Relaxed structures: amorphous Al0.5Dy0.5O1.29N0.14 on GaN

The learned potential PET-MAD made the insulator by melting and quenching. DFT then relaxed each cell, the stacks only partly.

A periodic stack with two interfaces, and hydrogen caps where the channel is cut (Al24Dy24Ga120H18N128O69), relaxed in r2SCAN:
383
Lattice="9.5674 5.5237 0 -9.5674 5.5237 0 0 0 46.8092" pbc="T T T"
Ga -3.167 5.489 0.007
Ga -0.018 5.489 0.018
Ga -1.614 2.733 0.115
Ga 6.369 5.53 0.067
Ga -1.614 8.299 0.118
Ga 1.573 2.749 0.339
N 3.203 1.854 0.618
N -4.794 4.617 0.631
N 1.586 4.602 0.648
N 3.176 7.346 0.567
N 0.01 7.351 0.585
N 1.568 10.131 0.56
N -0.013 1.824 0.689
N -1.59 4.574 0.696
N 4.774 4.607 0.651
N 7.965 4.617 0.688
N -3.204 7.328 0.655
N 6.355 7.36 0.673
Ga 3.181 7.368 2.534
Ga 1.585 10.121 2.526
Ga -0.016 1.823 2.641
Ga -4.785 4.603 2.579
Ga -1.595 4.604 2.621
Ga 1.597 4.626 2.625
Ga 4.78 4.609 2.589
Ga 7.977 4.612 2.608
Ga -6.356 7.354 2.617
Ga -3.192 7.357 2.601
Ga 0.014 7.371 2.563
Ga 6.365 7.364 2.614
N 0 0 3.237
N -4.784 2.762 3.237
N -1.595 2.762 3.237
N 1.595 2.762 3.237
N 4.784 2.762 3.237
N -6.378 5.524 3.237
N -3.189 5.524 3.237
N 0 5.524 3.237
N 3.189 5.524 3.237
N 6.378 5.524 3.237
N -1.595 8.286 3.237
N 1.595 8.286 3.237
Ga 0 0 5.194
Ga -4.784 2.762 5.194
Ga -1.595 2.762 5.194
Ga 1.595 2.762 5.194
Ga 4.784 2.762 5.194
Ga -6.378 5.524 5.194
Ga -3.189 5.524 5.194
Ga 0 5.524 5.194
Ga 3.189 5.524 5.194
Ga 6.378 5.524 5.194
Ga -1.595 8.286 5.194
Ga 1.595 8.286 5.194
N -3.189 1.841 5.835
N 0 1.841 5.835
N 3.189 1.841 5.835
N -7.973 4.603 5.835
N -4.784 4.603 5.835
N -1.595 4.603 5.835
N 1.595 4.603 5.835
N 4.784 4.603 5.835
N 7.973 4.603 5.835
N -3.189 7.365 5.835
N 0 7.365 5.835
N 3.189 7.365 5.835
Ga -3.189 1.841 7.792
Ga 0 1.841 7.792
Ga 3.189 1.841 7.792
Ga -7.973 4.603 7.792
Ga -4.784 4.603 7.792
Ga -1.595 4.603 7.792
Ga 1.595 4.603 7.792
Ga 4.784 4.603 7.792
Ga 7.973 4.603 7.792
Ga -3.189 7.365 7.792
Ga 0 7.365 7.792
Ga 3.189 7.365 7.792
N 0 0 8.432
N -4.784 2.762 8.432
N -1.595 2.762 8.432
N 1.595 2.762 8.432
N 4.784 2.762 8.432
N -6.378 5.524 8.432
N -3.189 5.524 8.432
N 0 5.524 8.432
N 3.189 5.524 8.432
N 6.378 5.524 8.432
N -1.595 8.286 8.432
N 1.595 8.286 8.432
Ga 0 0 10.389
Ga -4.784 2.762 10.389
Ga -1.595 2.762 10.389
Ga 1.595 2.762 10.389
Ga 4.784 2.762 10.389
Ga -6.378 5.524 10.389
Ga -3.189 5.524 10.389
Ga 0 5.524 10.389
Ga 3.189 5.524 10.389
Ga 6.378 5.524 10.389
Ga -1.595 8.286 10.389
Ga 1.595 8.286 10.389
N -3.189 1.841 11.029
N 0 1.841 11.029
N 3.189 1.841 11.029
N -7.973 4.603 11.029
N -4.784 4.603 11.029
N -1.595 4.603 11.029
N 1.595 4.603 11.029
N 4.784 4.603 11.029
N 7.973 4.603 11.029
N -3.189 7.365 11.029
N 0 7.365 11.029
N 3.189 7.365 11.029
H -3.189 1.841 12.049
H 0 1.841 12.049
H 3.189 1.841 12.049
H -7.973 4.603 12.049
H -1.595 4.603 12.049
H 4.784 4.603 12.049
H -3.189 7.365 12.049
H 0 7.365 12.049
H 3.189 7.365 12.049
H -3.189 1.841 16.009
H 0 1.841 16.009
H 3.189 1.841 16.009
H -7.973 4.603 16.009
H -1.595 4.603 16.009
H 4.784 4.603 16.009
H -3.189 7.365 16.009
H 0 7.365 16.009
H 3.189 7.365 16.009
N -3.189 1.841 17.029
N 0 1.841 17.029
N 3.189 1.841 17.029
N -7.973 4.603 17.029
N -4.784 4.603 17.029
N -1.595 4.603 17.029
N 1.595 4.603 17.029
N 4.784 4.603 17.029
N 7.973 4.603 17.029
N -3.189 7.365 17.029
N 0 7.365 17.029
N 3.189 7.365 17.029
Ga 0 0 17.669
Ga -4.784 2.762 17.669
Ga -1.595 2.762 17.669
Ga 1.595 2.762 17.669
Ga 4.784 2.762 17.669
Ga -6.378 5.524 17.669
Ga -3.189 5.524 17.669
Ga 0 5.524 17.669
Ga 3.189 5.524 17.669
Ga 6.378 5.524 17.669
Ga -1.595 8.286 17.669
Ga 1.595 8.286 17.669
N 0 0 19.626
N -4.784 2.762 19.626
N -1.595 2.762 19.626
N 1.595 2.762 19.626
N 4.784 2.762 19.626
N -6.378 5.524 19.626
N -3.189 5.524 19.626
N 0 5.524 19.626
N 3.189 5.524 19.626
N 6.378 5.524 19.626
N -1.595 8.286 19.626
N 1.595 8.286 19.626
Ga -3.189 1.841 20.266
Ga 0 1.841 20.266
Ga 3.189 1.841 20.266
Ga -7.973 4.603 20.266
Ga -4.784 4.603 20.266
Ga -1.595 4.603 20.266
Ga 1.595 4.603 20.266
Ga 4.784 4.603 20.266
Ga 7.973 4.603 20.266
Ga -3.189 7.365 20.266
Ga 0 7.365 20.266
Ga 3.189 7.365 20.266
N -3.189 1.841 22.223
N 0 1.841 22.223
N 3.189 1.841 22.223
N -7.973 4.603 22.223
N -4.784 4.603 22.223
N -1.595 4.603 22.223
N 1.595 4.603 22.223
N 4.784 4.603 22.223
N 7.973 4.603 22.223
N -3.189 7.365 22.223
N 0 7.365 22.223
N 3.189 7.365 22.223
Ga 0 0 22.863
Ga -4.784 2.762 22.863
Ga -1.595 2.762 22.863
Ga 1.595 2.762 22.863
Ga 4.784 2.762 22.863
Ga -6.378 5.524 22.863
Ga -3.189 5.524 22.863
Ga 0 5.524 22.863
Ga 3.189 5.524 22.863
Ga 6.378 5.524 22.863
Ga -1.595 8.286 22.863
Ga 1.595 8.286 22.863
N 0 0 24.82
N -4.784 2.762 24.82
N -1.595 2.762 24.82
N 1.595 2.762 24.82
N 4.784 2.762 24.82
N -6.378 5.524 24.82
N -3.189 5.524 24.82
N 0 5.524 24.82
N 3.189 5.524 24.82
N 6.378 5.524 24.82
N -1.595 8.286 24.82
N 1.595 8.286 24.82
Ga 1.6 4.604 25.435
Ga 0.009 7.377 25.444
Ga -3.166 1.83 25.497
Ga -0.007 1.845 25.491
Ga 3.186 1.841 25.471
Ga -4.775 4.606 25.462
Ga -1.608 4.594 25.497
Ga 4.797 4.607 25.46
Ga 7.972 4.608 25.464
Ga -3.194 7.358 25.49
Ga 3.179 7.375 25.457
Ga 1.585 10.13 25.492
N -3.13 1.807 27.445
N 0.003 1.878 27.431
N -7.978 4.627 27.442
N -4.75 4.59 27.408
N 1.611 4.624 27.371
N 4.798 4.607 27.377
N -6.384 7.354 27.441
N 0.032 7.392 27.379
N 3.172 7.402 27.406
N -1.579 10.102 27.374
N -1.609 4.62 27.464
N -3.206 7.348 27.484
Ga 0.015 5.561 27.92
Ga 4.824 8.236 27.942
Ga 1.592 2.785 28.01
Ga -6.357 5.496 28.024
Ga 3.216 5.561 27.973
Ga -1.578 8.274 27.978
Ga -0.034 0.032 28.116
Ga 4.772 2.797 28.056
Ga 1.603 8.332 28.139
Ga -1.587 2.769 28.241
Ga -3.192 5.511 28.17
Ga 6.412 5.461 28.168
O 3.395 5.521 29.801
O 0.086 5.688 29.82
O 4.883 8.203 29.809
O 4.429 2.826 29.89
O 1.635 3.257 29.905
O -6.186 5.2 29.878
O -1.379 8.176 29.868
N 6.507 5.218 30.016
N 9.329 5.559 29.963
O 1.391 8.354 29.989
N -1.323 2.963 30.112
O -3.514 5.407 30.063
Al 0.094 4.016 30.444
Al 3.193 3.93 30.489
Al -4.817 4.256 30.471
Al 0.078 7.337 30.534
Al -1.55 9.866 30.492
Al -1.064 1.371 31.033
Dy 5.045 6.428 31.063
Dy -7.949 5.193 31.241
Dy -4.601 6.948 31.471
O -2.511 1.626 32.219
O 0.158 4.141 32.186
O 3.294 4.273 32.195
O -6.597 6.846 32.152
O -1.058 9.631 32.176
O 0.208 1.179 32.313
O -4.755 4.24 32.263
O -0.2 7.036 32.278
Dy -2.423 3.911 32.683
O 3.585 7.244 32.707
O -3.164 7.574 32.851
Al -1.536 8.134 33.006
O 1.91 9.663 33.122
Dy 1.637 2.626 33.152
Al 0.319 5.58 33.216
Al 3.416 5.617 33.393
Al 3.455 8.863 33.431
O 5.257 5.459 33.689
Al 6.532 6.696 33.876
O -1.241 5.272 34.036
Dy 0.11 10.504 34.179
N 1.797 5.374 34.32
O -3.193 2.853 34.389
O -1.359 8.764 34.625
O 0.912 1.6 34.904
O 7.702 5.981 34.987
O 3.616 8.807 35.197
Dy 6.188 3.923 35.461
Dy -0.682 5.724 36.059
O 4.748 5.339 36.339
O 0.513 9.748 36.322
Al 1.068 2.424 36.418
Dy -4.043 3.407 36.392
O 2.744 2.975 36.477
Dy 2.574 5.217 36.455
Al 8.136 6.315 36.692
O 0.445 4.044 36.929
O -1.581 7.456 36.988
O -2.342 4.708 37.056
Dy 2.385 8.82 37.086
Al -0.814 9.021 37.236
O 7.48 4.746 37.258
O -5.074 5.291 37.262
O 1.236 6.799 37.3
O -4.19 8.247 37.311
O -2.594 1.899 37.44
O -0.028 1.521 37.46
Al 3.764 2.958 37.89
O 4.347 7.824 37.987
Dy -3.201 6.48 38.111
Dy 5.598 5.832 38.301
Dy -1.137 3.329 38.48
O 3.561 4.547 38.683
Al -6.031 5.624 38.689
Al 0.343 6.912 38.833
O -0.195 8.615 38.864
O 3.014 1.772 38.975
N -7.004 4.223 39.177
O -0.877 5.675 39.156
O -4.661 5.566 39.844
Dy -4.994 3.265 40.073
O 1.504 6.958 40.19
O -2.703 3.531 40.316
O 6.922 4.827 40.416
O 5.025 6.618 40.358
O -3.103 7.529 40.369
O -0.281 2.495 40.468
Dy 3.002 5.504 40.523
Dy 1.01 9.189 40.59
Dy 1.782 1.888 40.858
Dy -1.605 5.823 41.205
Al -4.445 6.676 41.18
Al -2.28 8.844 41.26
Al -1.666 2.733 41.503
Al 5.981 5.723 41.638
O 2.151 3.915 41.722
O -8.4 5.527 41.802
N -0.797 7.933 41.951
O -5.794 7.294 42.072
O -5.861 3.393 42.312
O -3.485 5.776 42.316
O 4.31 5.618 42.457
O 7.204 6.877 42.531
O 6.242 3.929 42.675
O -1.314 4.067 42.667
Dy 3.661 3.721 43.291
Dy -4.745 4.794 43.72
Dy -8.102 4.943 43.82
Dy 3.468 7.25 43.805
Dy -0.278 7.345 43.996
Al -1.759 1.059 44.247
Al 6.484 3.795 44.393
Al -1.533 4.299 44.375
N 1.573 8.297 44.683
N -0.223 0.282 44.826
O 3.082 5.28 44.907
O -6.343 5.679 44.928
O -4.743 2.863 44.955
O 5.025 2.997 44.989
O -2.948 5.18 45.001
O -0.215 5.305 44.981
O 6.519 5.505 44.982
O -1.682 2.676 45.05
O -1.762 8.417 45.08
Ga 1.606 8.29 46.59
Ga 3.185 5.485 46.713
Ga 9.515 5.528 46.657
Ga -4.78 2.773 46.784
Ga -6.388 5.523 46.765
Ga -4.757 8.299 46.799

A periodic stack with two interfaces, and hydrogen caps where the channel is cut (Al24Dy24Ga120H18N128O69), relaxed in r2SCAN:
383
Lattice="9.5674 5.5237 0 -9.5674 5.5237 0 0 0 46.1595" pbc="T T T"
Ga -6.392 5.523 0.027
Ga 3.19 5.516 0.105
Ga -3.258 5.551 0.114
Ga -4.754 2.79 0.16
Ga 1.579 2.758 0.362
N -0.031 1.853 0.614
N -8.012 4.628 0.561
N -1.631 4.632 0.633
N 1.541 4.627 0.628
N 7.983 4.647 0.596
N -0.011 7.409 0.626
N -3.154 1.849 0.66
N 3.2 1.863 0.658
N -4.814 4.633 0.722
N 4.788 4.608 0.656
N -3.202 7.414 0.662
N 3.162 7.382 0.682
Ga 7.979 4.612 2.54
Ga 1.576 10.13 2.535
Ga -3.176 1.834 2.588
Ga -0.032 1.82 2.589
Ga -4.787 4.608 2.641
Ga -1.599 4.599 2.579
Ga 1.583 4.626 2.63
Ga 4.799 4.601 2.59
Ga -6.354 7.359 2.629
Ga -3.185 7.38 2.595
Ga -0.002 7.379 2.575
Ga 3.178 7.376 2.612
N 0 0 3.237
N -4.784 2.762 3.237
N -1.595 2.762 3.237
N 1.595 2.762 3.237
N 4.784 2.762 3.237
N -6.378 5.524 3.237
N -3.189 5.524 3.237
N 0 5.524 3.237
N 3.189 5.524 3.237
N 6.378 5.524 3.237
N -1.595 8.286 3.237
N 1.595 8.286 3.237
Ga 0 0 5.194
Ga -4.784 2.762 5.194
Ga -1.595 2.762 5.194
Ga 1.595 2.762 5.194
Ga 4.784 2.762 5.194
Ga -6.378 5.524 5.194
Ga -3.189 5.524 5.194
Ga 0 5.524 5.194
Ga 3.189 5.524 5.194
Ga 6.378 5.524 5.194
Ga -1.595 8.286 5.194
Ga 1.595 8.286 5.194
N -3.189 1.841 5.835
N 0 1.841 5.835
N 3.189 1.841 5.835
N -7.973 4.603 5.835
N -4.784 4.603 5.835
N -1.595 4.603 5.835
N 1.595 4.603 5.835
N 4.784 4.603 5.835
N 7.973 4.603 5.835
N -3.189 7.365 5.835
N 0 7.365 5.835
N 3.189 7.365 5.835
Ga -3.189 1.841 7.792
Ga 0 1.841 7.792
Ga 3.189 1.841 7.792
Ga -7.973 4.603 7.792
Ga -4.784 4.603 7.792
Ga -1.595 4.603 7.792
Ga 1.595 4.603 7.792
Ga 4.784 4.603 7.792
Ga 7.973 4.603 7.792
Ga -3.189 7.365 7.792
Ga 0 7.365 7.792
Ga 3.189 7.365 7.792
N 0 0 8.432
N -4.784 2.762 8.432
N -1.595 2.762 8.432
N 1.595 2.762 8.432
N 4.784 2.762 8.432
N -6.378 5.524 8.432
N -3.189 5.524 8.432
N 0 5.524 8.432
N 3.189 5.524 8.432
N 6.378 5.524 8.432
N -1.595 8.286 8.432
N 1.595 8.286 8.432
Ga 0 0 10.389
Ga -4.784 2.762 10.389
Ga -1.595 2.762 10.389
Ga 1.595 2.762 10.389
Ga 4.784 2.762 10.389
Ga -6.378 5.524 10.389
Ga -3.189 5.524 10.389
Ga 0 5.524 10.389
Ga 3.189 5.524 10.389
Ga 6.378 5.524 10.389
Ga -1.595 8.286 10.389
Ga 1.595 8.286 10.389
N -3.189 1.841 11.029
N 0 1.841 11.029
N 3.189 1.841 11.029
N -7.973 4.603 11.029
N -4.784 4.603 11.029
N -1.595 4.603 11.029
N 1.595 4.603 11.029
N 4.784 4.603 11.029
N 7.973 4.603 11.029
N -3.189 7.365 11.029
N 0 7.365 11.029
N 3.189 7.365 11.029
H -3.189 1.841 12.049
H 0 1.841 12.049
H 3.189 1.841 12.049
H -7.973 4.603 12.049
H -1.595 4.603 12.049
H 4.784 4.603 12.049
H -3.189 7.365 12.049
H 0 7.365 12.049
H 3.189 7.365 12.049
H -3.189 1.841 16.009
H 0 1.841 16.009
H 3.189 1.841 16.009
H -7.973 4.603 16.009
H -1.595 4.603 16.009
H 4.784 4.603 16.009
H -3.189 7.365 16.009
H 0 7.365 16.009
H 3.189 7.365 16.009
N -3.189 1.841 17.029
N 0 1.841 17.029
N 3.189 1.841 17.029
N -7.973 4.603 17.029
N -4.784 4.603 17.029
N -1.595 4.603 17.029
N 1.595 4.603 17.029
N 4.784 4.603 17.029
N 7.973 4.603 17.029
N -3.189 7.365 17.029
N 0 7.365 17.029
N 3.189 7.365 17.029
Ga 0 0 17.669
Ga -4.784 2.762 17.669
Ga -1.595 2.762 17.669
Ga 1.595 2.762 17.669
Ga 4.784 2.762 17.669
Ga -6.378 5.524 17.669
Ga -3.189 5.524 17.669
Ga 0 5.524 17.669
Ga 3.189 5.524 17.669
Ga 6.378 5.524 17.669
Ga -1.595 8.286 17.669
Ga 1.595 8.286 17.669
N 0 0 19.626
N -4.784 2.762 19.626
N -1.595 2.762 19.626
N 1.595 2.762 19.626
N 4.784 2.762 19.626
N -6.378 5.524 19.626
N -3.189 5.524 19.626
N 0 5.524 19.626
N 3.189 5.524 19.626
N 6.378 5.524 19.626
N -1.595 8.286 19.626
N 1.595 8.286 19.626
Ga -3.189 1.841 20.266
Ga 0 1.841 20.266
Ga 3.189 1.841 20.266
Ga -7.973 4.603 20.266
Ga -4.784 4.603 20.266
Ga -1.595 4.603 20.266
Ga 1.595 4.603 20.266
Ga 4.784 4.603 20.266
Ga 7.973 4.603 20.266
Ga -3.189 7.365 20.266
Ga 0 7.365 20.266
Ga 3.189 7.365 20.266
N -3.189 1.841 22.223
N 0 1.841 22.223
N 3.189 1.841 22.223
N -7.973 4.603 22.223
N -4.784 4.603 22.223
N -1.595 4.603 22.223
N 1.595 4.603 22.223
N 4.784 4.603 22.223
N 7.973 4.603 22.223
N -3.189 7.365 22.223
N 0 7.365 22.223
N 3.189 7.365 22.223
Ga 0 0 22.863
Ga -4.784 2.762 22.863
Ga -1.595 2.762 22.863
Ga 1.595 2.762 22.863
Ga 4.784 2.762 22.863
Ga -6.378 5.524 22.863
Ga -3.189 5.524 22.863
Ga 0 5.524 22.863
Ga 3.189 5.524 22.863
Ga 6.378 5.524 22.863
Ga -1.595 8.286 22.863
Ga 1.595 8.286 22.863
N 0 0 24.82
N -4.784 2.762 24.82
N -1.595 2.762 24.82
N 1.595 2.762 24.82
N 4.784 2.762 24.82
N -6.378 5.524 24.82
N -3.189 5.524 24.82
N 0 5.524 24.82
N 3.189 5.524 24.82
N 6.378 5.524 24.82
N -1.595 8.286 24.82
N 1.595 8.286 24.82
Ga -0.026 1.839 25.439
Ga -7.966 4.6 25.418
Ga -6.355 7.356 25.443
Ga -4.785 4.58 25.489
Ga -1.592 4.592 25.494
Ga 1.593 4.621 25.451
Ga 4.789 4.602 25.498
Ga 7.973 4.612 25.479
Ga -3.188 7.361 25.452
Ga 0 7.355 25.461
Ga 3.2 7.372 25.456
Ga 6.378 7.364 25.523
N 1.639 10.098 27.314
N -0.018 1.845 27.39
N -4.788 4.532 27.431
N -1.585 4.557 27.443
N 1.6 4.578 27.425
N -3.18 7.345 27.376
N 0.013 7.309 27.41
N 3.2 7.348 27.367
N -6.336 7.353 27.445
N -1.556 10.146 27.425
N 4.791 4.579 27.474
N 6.396 7.335 27.486
Ga 1.6 2.721 27.765
Ga 1.603 8.271 27.935
Ga -9.485 5.508 28.011
Ga -6.378 5.479 28.038
Ga -3.185 5.484 28.004
Ga -1.567 8.268 27.985
Ga -0.017 5.481 28.126
Ga 3.2 5.54 28.055
Ga -4.727 8.266 28.101
Ga -1.595 2.732 28.202
Ga 6.4 5.507 28.157
Ga 4.78 8.204 28.192
O -8.71 5.808 29.621
O -3.332 5.458 29.814
O 2.816 5.812 29.816
O -1.617 8.375 29.786
O 1.647 8.498 29.78
O -6.201 5.592 29.896
O -1.498 2.603 30.038
O 6.345 5.21 29.98
O -0.017 5.323 29.961
O 4.626 7.702 29.954
O -4.434 8.035 30.001
Al -4.695 6.299 30.526
Al -3.014 9.094 30.579
Al -7.647 4.627 30.693
Al 2.957 7.512 30.687
Al 1.523 5.134 30.834
Dy 0.27 1.607 31.273
O 1.867 3.485 31.283
Dy -1.922 4.528 31.381
Dy -0.136 8.003 31.446
O 3.138 9.09 31.618
Dy 6.326 6.866 31.679
O 1.679 6.59 31.844
O 0.519 10.153 31.811
O -4.59 5.933 32.227
O -1.59 6.517 32.239
O -2.459 9.103 32.231
O -3.598 3.386 32.42
Al -5.12 4.214 32.625
N -1.29 1.226 32.694
O 2.13 1.238 32.724
Al 2.637 2.948 32.785
O -0.407 4.038 32.866
O 4.321 3.375 33.042
Dy -3.346 7.417 33.489
O 5.387 6.101 33.573
Dy -1.007 10.223 33.617
O 0.153 8.18 33.673
Dy -0.142 5.959 33.919
O -6.027 4.34 34.108
Al 4.921 4.544 34.205
Al -6.939 5.867 34.21
O 1.822 3.377 34.319
Dy -0.291 2.396 34.411
O -2.2 6.142 34.803
O 6.386 3.801 34.988
O -5.83 6.958 35.134
Dy 1.781 8.588 35.189
O 8.169 6.08 35.318
N -8.229 5.325 35.411
Dy 6.223 7.076 35.45
Al 2.944 2.963 35.628
O 1.365 6.287 35.57
N -1.844 3.3 35.806
N 4.024 4.448 35.91
Al -2.701 4.941 35.909
O 3.89 7.348 36.099
Al 2.903 5.867 36.43
O -0.104 8.558 36.48
Al 5.78 4.188 36.73
O -4.285 4.879 36.762
Dy -0.428 10.597 36.934
O 2.057 2.337 36.963
Dy -6.595 5.749 37.138
O 6.239 5.849 37.314
O -1.82 5.395 37.446
Dy 0.065 6.697 37.525
Al -1.395 3.558 37.642
O 2.301 9.157 37.857
O 2.147 5.842 38.039
Dy 4.311 8.35 37.995
O -3.155 8.669 37.959
Al -3.484 5.063 38.418
Al 1.243 2.209 38.501
O -8.504 5.966 38.47
N -2.875 3.215 38.722
N 0.045 3.563 38.791
O -5.169 4.974 39.133
O 8.314 4.883 39.248
O -0.492 7.869 39.285
Al -2.04 8.799 39.295
O 2.621 2.476 39.565
Dy 6.71 6.529 39.603
O 4.51 7.059 39.711
Dy 0.939 9.524 39.674
O -2.851 5.966 39.786
Dy 1.888 4.657 39.939
Dy -1.637 4.172 40.57
O 1.873 6.811 40.773
Al -5.009 4.796 40.897
Al 3.422 7.572 40.944
O -2.786 8.646 40.929
Al -3.188 6.979 41.133
Al 3.121 2.069 41.184
O -6.53 3.814 41.164
O -1.442 2.151 41.475
O -3.72 3.822 41.598
O 0.325 4.574 41.629
O 3.182 3.759 41.69
O 6.332 5.7 41.717
N -4.931 6.538 41.757
O 0.228 9.119 41.872
O 1.775 1.209 41.952
O -1.837 6.382 42.146
Dy 0.397 6.821 42.282
O 4.042 6.94 42.441
Dy 0.151 2.476 42.786
Dy -1.637 10.001 42.769
Dy -3.241 2.127 42.918
Dy 4.617 4.724 42.895
Dy -7.825 4.801 43.016
Al -4.923 6.565 43.626
Al -1.909 6.474 43.866
N -0.043 0.178 44.002
Al 3.375 7.332 43.992
O -1.54 2.855 44.248
O 1.839 8.169 44.212
O 4.65 2.72 44.254
O 6.33 5.481 44.278
O -0.35 5.805 44.33
O -1.733 8.204 44.269
O -6.22 5.644 44.366
O 3.194 5.639 44.448
O -3.437 5.838 44.412
O 4.752 8.248 44.518
Ga -0.048 0.049 45.857
Ga -1.613 2.8 46.058
Ga 4.792 2.806 46.107
Ga 6.379 5.548 46.09
Ga -0.057 5.574 46.124
Ga 1.576 8.301 46.12
Ga -1.612 8.352 46.134
